Relaxed surfaces of CsTiW3N16Si8 (P-6m2)

Miller indices refer to the conventional cell with roughly a = 5.8 Å, c = 12.5 Å. A slab's termination, or an adsorbate's site, needn't be the most stable one. Unless it was free, the lattice is the bulk crystal's, which may come from another functional.

A (0001) slab (2 Cs, 32 N, 16 Si, 2 Ti and 6 W atoms), relaxed in RPBE:
58
Lattice="5.8705 0 0 0 10.1679 0 0 0 29.4886" pbc="T T F"
Cs 0 10.15 8.485
N 1.461 0.84 11.206
N 4.41 0.84 11.206
N 0 3.38 11.193
N 2.935 3.385 11.203
N 1.467 5.935 11.21
N 4.403 5.935 11.21
N 0 8.487 11.214
N 2.935 8.483 11.207
Si 0 1.709 11.802
Si 2.935 1.703 11.754
Si 1.467 4.237 11.758
Si 4.403 4.237 11.758
Si 0 6.771 11.751
Si 2.935 6.775 11.771
Si 1.476 9.316 11.814
Si 4.395 9.316 11.814
N 0 1.693 13.515
N 2.935 1.685 13.49
N 1.458 4.23 13.489
N 4.412 4.23 13.489
N 0 6.79 13.491
N 2.935 6.798 13.501
N 1.473 9.321 13.526
N 4.398 9.321 13.526
W 1.461 2.547 14.739
W 4.409 2.547 14.739
W 0 5.077 14.727
Ti 2.935 5.085 14.721
W 1.474 7.631 14.75
W 4.396 7.631 14.75
Ti 0 0.001 14.767
W 2.935 10.161 14.762
N 0 1.714 15.988
N 2.935 1.706 15.998
N 1.462 4.237 15.962
N 4.408 4.237 15.962
N 0 6.769 15.999
N 2.935 6.777 15.974
N 1.477 9.314 16
N 4.394 9.314 16
Si 0 1.691 17.718
Si 2.935 1.687 17.737
Si 1.46 4.232 17.675
Si 4.411 4.232 17.675
Si 0 6.787 17.734
Si 2.935 6.793 17.687
Si 1.468 9.321 17.731
Si 4.402 9.321 17.731
N 1.468 0.851 18.279
N 4.402 0.851 18.279
N 0 3.399 18.282
N 2.935 3.403 18.274
N 1.475 5.924 18.282
N 4.396 5.924 18.282
N 0 8.469 18.286
N 2.935 8.464 18.296
Cs 2.935 5.066 21.003

A (0001) slab with O added as an adsorbate (4 Cs, 64 N, 1 O, 32 Si, 4 Ti and 12 W atoms), relaxed in RPBE with the first 66 atoms held:
117
Lattice="5.8705 10.1679 0 -5.8705 10.1679 0 0 0 29.4886" pbc="T T F"
Cs 0 10.15 7.235
Cs 0 20.317 7.235
N 0 3.38 9.943
N 0 13.548 9.943
N -1.467 5.935 9.96
N 1.467 5.935 9.96
N -2.935 8.483 9.957
N 0 8.487 9.964
N 2.935 8.483 9.957
N -4.41 11.008 9.956
N -1.461 11.008 9.956
N 1.461 11.008 9.956
N 4.41 11.008 9.956
N -2.935 13.553 9.953
N 2.935 13.553 9.953
N -1.467 16.103 9.96
N 1.467 16.103 9.96
N 0 18.655 9.964
Si -1.467 4.237 10.508
Si 1.467 4.237 10.508
Si -2.935 6.775 10.521
Si 0 6.771 10.501
Si 2.935 6.775 10.521
Si -2.935 11.871 10.504
Si 2.935 11.871 10.504
Si -1.467 14.405 10.508
Si 1.467 14.405 10.508
Si 0 16.939 10.501
Si 0 1.709 10.552
Si -4.395 9.316 10.564
Si -1.476 9.316 10.564
Si 1.476 9.316 10.564
Si 4.395 9.316 10.564
Si 0 11.877 10.552
N -1.458 4.23 12.239
N 1.458 4.23 12.239
N 0 6.79 12.241
N -2.935 11.853 12.24
N 2.935 11.853 12.24
N -1.458 14.398 12.239
N 1.458 14.398 12.239
N 0 16.958 12.241
N 0 1.693 12.265
N -2.935 6.798 12.251
N 2.935 6.798 12.251
N -4.398 9.321 12.276
N -1.473 9.321 12.276
N 1.473 9.321 12.276
N 4.398 9.321 12.276
N 0 11.861 12.265
Ti 0 0.001 13.517
W -1.461 2.547 13.489
W 1.461 2.547 13.489
Ti -2.935 5.085 13.471
W 0 5.077 13.477
Ti 2.935 5.085 13.471
W -4.396 7.631 13.5
W -1.474 7.631 13.5
W 1.474 7.631 13.5
W 4.396 7.631 13.5
W -2.935 10.161 13.512
Ti 0 10.169 13.517
W 2.935 10.161 13.512
W -1.461 12.715 13.489
W 1.461 12.715 13.489
W 0 15.245 13.477
N 0 6.773 14.621
N 0 1.717 14.733
N -1.461 4.245 14.715
N 1.461 4.245 14.715
N -2.93 6.777 14.718
N 2.93 6.777 14.718
N -4.389 9.31 14.746
N -1.469 9.308 14.75
N 1.469 9.308 14.75
N 4.389 9.31 14.746
N -2.938 11.869 14.74
N 0 11.883 14.729
N 2.938 11.869 14.74
N -1.458 14.403 14.712
N 1.458 14.403 14.712
N 0 16.943 14.739
Si -2.904 6.782 16.443
Si 2.904 6.782 16.443
Si -1.469 14.404 16.449
Si 1.469 14.404 16.449
Si 0 1.702 16.474
Si -1.454 4.264 16.453
Si 1.454 4.264 16.453
Si -4.397 9.319 16.485
Si -1.445 9.294 16.496
Si 1.445 9.294 16.496
Si 4.397 9.319 16.485
Si -2.932 11.863 16.492
Si 0 11.858 16.473
Si 2.932 11.863 16.492
Si 0 16.948 16.486
N 0 3.404 17.017
N -2.931 8.46 17.041
N 2.931 8.46 17.041
N -4.403 11.018 17.015
N -1.468 11.013 17.006
N 1.468 11.013 17.006
N 4.403 11.018 17.015
N -2.94 13.568 17.003
N 0 13.564 17.011
N 2.94 13.568 17.003
N -1.477 16.102 17.01
N 1.477 16.102 17.01
N 0 18.638 17.025
N -1.499 5.921 17.078
N 1.499 5.921 17.078
N 0 8.485 17.1
Si 0 6.775 17.669
O 0 6.664 19.28
Cs -2.609 5.886 19.99
Cs 2.609 5.886 19.99

A (0001) slab (4 Cs, 64 N, 32 Si, 4 Ti and 12 W atoms), relaxed in RPBE with the first 66 atoms held:
116
Lattice="5.8705 10.1679 0 -5.8705 10.1679 0 0 0 29.4886" pbc="T T F"
Cs 0 10.15 7.235
Cs 0 20.317 7.235
N 0 3.38 9.943
N 0 13.548 9.943
N -1.467 5.935 9.96
N 1.467 5.935 9.96
N -2.935 8.483 9.957
N 0 8.487 9.964
N 2.935 8.483 9.957
N -4.41 11.008 9.956
N -1.461 11.008 9.956
N 1.461 11.008 9.956
N 4.41 11.008 9.956
N -2.935 13.553 9.953
N 2.935 13.553 9.953
N -1.467 16.103 9.96
N 1.467 16.103 9.96
N 0 18.655 9.964
Si -1.467 4.237 10.508
Si 1.467 4.237 10.508
Si -2.935 6.775 10.521
Si 0 6.771 10.501
Si 2.935 6.775 10.521
Si -2.935 11.871 10.504
Si 2.935 11.871 10.504
Si -1.467 14.405 10.508
Si 1.467 14.405 10.508
Si 0 16.939 10.501
Si 0 1.709 10.552
Si -4.395 9.316 10.564
Si -1.476 9.316 10.564
Si 1.476 9.316 10.564
Si 4.395 9.316 10.564
Si 0 11.877 10.552
N -1.458 4.23 12.239
N 1.458 4.23 12.239
N 0 6.79 12.241
N -2.935 11.853 12.24
N 2.935 11.853 12.24
N -1.458 14.398 12.239
N 1.458 14.398 12.239
N 0 16.958 12.241
N 0 1.693 12.265
N -2.935 6.798 12.251
N 2.935 6.798 12.251
N -4.398 9.321 12.276
N -1.473 9.321 12.276
N 1.473 9.321 12.276
N 4.398 9.321 12.276
N 0 11.861 12.265
Ti 0 0.001 13.517
W -1.461 2.547 13.489
W 1.461 2.547 13.489
Ti -2.935 5.085 13.471
W 0 5.077 13.477
Ti 2.935 5.085 13.471
W -4.396 7.631 13.5
W -1.474 7.631 13.5
W 1.474 7.631 13.5
W 4.396 7.631 13.5
W -2.935 10.161 13.512
Ti 0 10.169 13.517
W 2.935 10.161 13.512
W -1.461 12.715 13.489
W 1.461 12.715 13.489
W 0 15.245 13.477
N 0 6.773 14.614
N 0 1.718 14.734
N -1.462 4.245 14.713
N 1.462 4.245 14.713
N -2.93 6.775 14.722
N 2.93 6.775 14.722
N -4.39 9.311 14.746
N 4.39 9.311 14.746
N -2.939 11.871 14.741
N 0 11.884 14.73
N 2.939 11.871 14.741
N -1.459 14.403 14.71
N 1.459 14.403 14.71
N 0 16.942 14.741
N -1.468 9.308 14.751
N 1.468 9.308 14.751
Si -1.452 4.275 16.447
Si 1.452 4.275 16.447
Si -1.467 14.404 16.439
Si 1.467 14.404 16.439
Si 0 1.703 16.474
Si -2.897 6.781 16.452
Si 2.897 6.781 16.452
Si -4.395 9.318 16.486
Si -1.439 9.289 16.502
Si 1.439 9.289 16.502
Si 4.395 9.318 16.486
Si -2.932 11.86 16.491
Si 0 11.854 16.473
Si 2.932 11.86 16.491
Si 0 16.95 16.488
N 0 3.408 17.023
N -2.931 8.461 17.039
N 2.931 8.461 17.039
N -4.403 11.019 17.017
N -1.47 11.015 17.009
N 1.47 11.015 17.009
N 4.403 11.019 17.017
N -2.938 13.568 17.01
N 0 13.565 17.016
N 2.938 13.568 17.01
N -1.474 16.098 17.015
N 1.474 16.098 17.015
N 0 18.638 17.025
N -1.509 5.911 17.101
N 1.509 5.911 17.101
N 0 8.491 17.119
Si 0 6.783 17.848
Cs -2.756 5.265 19.818
Cs 2.756 5.265 19.818
